Relaxed surfaces of As2Te3 (P21/m)

Miller indices refer to the conventional cell with roughly a = 7.1 Å, b = 16.4 Å, c = 10.8 Å, beta = 102.2°. A slab's termination, or an adsorbate's site, needn't be the most stable one. Unless it was free, the lattice is the bulk crystal's, which may come from another functional.

A (001) slab (48 As and 72 Te atoms), relaxed in r2SCAN+rVV10 with the first 40 atoms held:
120
Lattice="7.0052 0 0 0 16.2528 0 0 0 41.6535" pbc="T T F"
Te 3.598 2.021 17.299
Te 0.101 4.063 17.312
Te 3.598 6.105 17.299
Te 6.987 8.137 17.376
Te 3.418 10.154 17.374
Te 6.899 12.19 17.372
Te 3.418 14.225 17.374
Te 6.987 16.242 17.376
As 2.473 4.063 18.661
As 5.853 1.949 18.861
As 5.853 6.178 18.861
As 2.26 8.307 19.043
As 5.778 10.242 19.025
As 2.291 12.19 18.972
As 5.778 14.138 19.025
As 2.26 16.072 19.043
Te 1.13 10.173 20.733
Te 4.619 12.19 20.725
Te 1.13 14.206 20.733
Te 4.665 0 20.827
Te 4.665 8.126 20.827
Te 1.196 2.047 20.92
Te 4.712 4.063 20.928
Te 1.196 6.079 20.92
As 0.065 0.18 22.61
As 3.553 2.115 22.628
As 3.553 6.011 22.628
As 0.065 7.946 22.61
As 0.034 4.063 22.682
As 3.478 10.075 22.792
As 3.478 14.304 22.792
As 6.857 12.19 22.993
Te 2.343 0.01 24.278
Te 5.912 2.028 24.28
Te 2.432 4.063 24.281
Te 5.912 6.098 24.28
Te 2.343 8.116 24.278
Te 2.224 12.19 24.342
Te 5.733 10.148 24.355
Te 5.733 14.231 24.355
Te 2.351 0.023 7.218
Te 5.96 2.05 7.171
Te 2.451 4.063 7.201
Te 5.96 6.076 7.171
Te 2.351 8.104 7.218
Te 5.754 10.138 7.224
Te 2.218 12.19 7.212
Te 5.754 14.242 7.224
As 4.86 4.063 8.583
As 1.216 1.984 8.695
As 1.216 6.143 8.695
As 4.642 12.19 8.832
As 4.591 8.311 8.886
As 1.107 10.249 8.856
As 1.107 14.13 8.856
As 4.591 16.068 8.886
Te 6.96 12.19 10.538
Te 3.469 10.183 10.576
Te 3.469 14.197 10.576
Te 0.006 8.136 10.715
Te 0.006 16.244 10.715
Te 3.543 2.045 10.787
Te 0.055 4.063 10.772
Te 3.543 6.082 10.787
As 2.394 0.177 12.472
As 5.894 2.105 12.483
As 5.894 6.021 12.483
As 2.394 7.949 12.472
As 2.401 4.063 12.564
As 5.837 10.038 12.636
As 5.837 14.341 12.636
As 2.221 12.19 12.897
Te 4.701 0.021 14.14
Te 4.701 8.106 14.14
Te 1.25 2.029 14.151
Te 4.765 4.063 14.152
Te 1.25 6.098 14.151
Te 1.072 10.136 14.227
Te 4.562 12.19 14.227
Te 1.072 14.243 14.227
Te 1.254 2.01 27.426
Te 4.769 4.063 27.426
Te 1.254 6.117 27.426
Te 4.629 8.147 27.514
Te 1.075 10.155 27.502
Te 4.565 12.19 27.501
Te 1.075 14.224 27.502
Te 4.629 16.232 27.514
As 0.104 4.063 28.757
As 3.493 1.912 29.018
As 3.493 6.214 29.018
As 6.929 12.19 29.089
As 6.936 8.304 29.181
As 3.436 10.232 29.171
As 3.436 14.147 29.171
As 6.936 16.075 29.181
Te 2.319 0.009 30.938
Te 2.319 8.117 30.938
Te 5.788 10.171 30.866
Te 2.271 12.19 30.881
Te 5.788 14.208 30.866
Te 5.862 2.056 31.077
Te 2.371 4.063 31.115
Te 5.862 6.07 31.077
As 4.739 0.184 32.768
As 1.218 2.123 32.797
As 4.689 4.063 32.822
As 1.218 6.004 32.797
As 4.739 7.942 32.768
As 1.109 10.11 32.959
As 1.109 14.269 32.959
As 4.471 12.19 33.071
Te 3.576 2.011 34.429
Te 0.108 4.063 34.441
Te 3.576 6.115 34.429
Te 6.979 8.149 34.435
Te 6.979 16.23 34.435
Te 3.371 10.176 34.482
Te 6.88 12.19 34.453
Te 3.371 14.203 34.482

A (001) slab (32 As and 48 Te atoms), relaxed in r2SCAN+D4:
80
Lattice="7.0052 0 0 0 16.2528 0 0 0 31.4846" pbc="T T F"
Te 2.412 0.047 7.107
Te 5.989 2.06 7.111
Te 2.467 4.063 7.091
Te 5.989 6.066 7.111
Te 2.412 8.079 7.107
Te 5.748 10.127 7.132
Te 2.198 12.19 7.118
Te 5.748 14.253 7.132
As 1.273 2.042 8.53
As 1.273 6.085 8.53
As 4.992 4.063 8.607
As 4.579 8.335 8.806
As 1.112 10.268 8.763
As 4.654 12.19 8.757
As 1.112 14.111 8.763
As 4.579 16.044 8.806
Te 6.968 12.19 10.415
Te 3.471 10.2 10.484
Te 3.471 14.179 10.484
Te 0.058 4.063 10.644
Te 0.024 8.148 10.707
Te 0.024 16.231 10.707
Te 3.552 2.041 10.75
Te 3.552 6.085 10.75
As 2.39 0.188 12.432
As 5.887 2.08 12.39
As 5.887 6.046 12.39
As 2.39 7.938 12.432
As 2.474 4.063 12.582
As 5.883 9.987 12.586
As 5.883 14.392 12.586
As 2.249 12.19 12.939
Te 4.742 0.044 14.082
Te 1.267 2.026 14.11
Te 4.772 4.063 14.094
Te 1.267 6.1 14.11
Te 4.742 8.082 14.082
Te 1.071 10.127 14.209
Te 4.544 12.19 14.243
Te 1.071 14.252 14.209
Te 0.121 4.063 17.241
Te 3.594 2.001 17.276
Te 3.594 6.125 17.276
Te 6.928 8.171 17.403
Te 3.399 10.153 17.374
Te 6.898 12.19 17.391
Te 3.399 14.227 17.374
Te 6.928 16.209 17.403
As 2.417 4.063 18.545
As 5.787 1.861 18.899
As 5.787 6.266 18.899
As 2.192 12.19 18.902
As 2.276 8.315 19.053
As 5.783 10.207 19.095
As 5.783 14.173 19.095
As 2.276 16.065 19.053
Te 1.114 10.168 20.734
Te 1.114 14.212 20.734
Te 4.641 0.021 20.778
Te 4.641 8.105 20.778
Te 4.607 12.19 20.84
Te 1.195 2.074 21
Te 1.195 6.053 21
Te 4.703 4.063 21.07
As 0.087 0.208 22.678
As 3.553 2.142 22.721
As 0.011 4.063 22.728
As 3.553 5.985 22.721
As 0.087 7.918 22.678
As 6.679 12.19 22.877
As 3.392 10.168 22.955
As 3.392 14.211 22.955
Te 5.922 2 24.353
Te 2.467 4.063 24.366
Te 5.922 6.126 24.353
Te 2.253 8.174 24.378
Te 5.682 10.187 24.373
Te 2.199 12.19 24.394
Te 5.682 14.193 24.373
Te 2.253 16.206 24.378
